Relaxed crystal structures

LiNiNbO4 (P4322), relaxed in HSE06:
{"group": "P4_322", "cell": {"a": 5.975, "c": 8.491}, "sites": [["Li", "4a", 0, 0.2375, 0], ["Ni", "4b", 0.5, 0.2447, 0], ["Nb", "4c", 0.2534, 0.2534, 0.625], ["O", "8d", 0.0018, 0.2569, 0.2555], ["O", "8d", 0.2576, 0.4971, 0.0067]]}

LiNiNbO4 (P4322), relaxed in HSE06:
{"group": "P4_322", "cell": {"a": 6.04, "c": 8.434}, "sites": [["Nb", "4a", 0, 0.278, 0], ["Ni", "4b", 0.5, 0.2514, 0], ["Li", "4c", 0.2478, 0.2478, 0.625], ["O", "8d", 0.0192, 0.2377, 0.2327], ["O", "8d", 0.2417, 0.4752, 0.0041]]}

CsNiAsO4 (R-3), relaxed in HSE06:
{"group": "R-3", "cell": {"a": 5.058, "c": 31.601}, "sites": [["Cs", "6c", 0, 0, 0.2115], ["Ni", "6c", 0, 0, 0.3343], ["As", "6c", 0, 0, 0.0539], ["O", "6c", 0, 0, 0.1068], ["O", "18f", 0.0103, 0.3479, 0.6296]]}

ZnNiGeO4 (P4122), relaxed in HSE06:
{"group": "P4_122", "cell": {"a": 5.889, "c": 8.245}, "sites": [["Zn", "4c", 0.2476, 0.2476, 0.375], ["Ni", "4a", 0, 0.2515, 0], ["Ge", "4b", 0.5, 0.2469, 0], ["O", "8d", 0.0344, 0.2679, 0.7505], ["O", "8d", 0.2688, 0.4809, 0.981]]}

LiNiVO4 (P4322), relaxed in HSE06:
{"group": "P4_322", "cell": {"a": 5.785, "c": 8.209}, "sites": [["Li", "4a", 0, 0.2367, 0], ["Ni", "4b", 0.5, 0.2423, 0], ["V", "4c", 0.2539, 0.2539, 0.625], ["O", "8d", 0.9884, 0.2558, 0.2593], ["O", "8d", 0.256, 0.505, 0.0001]]}
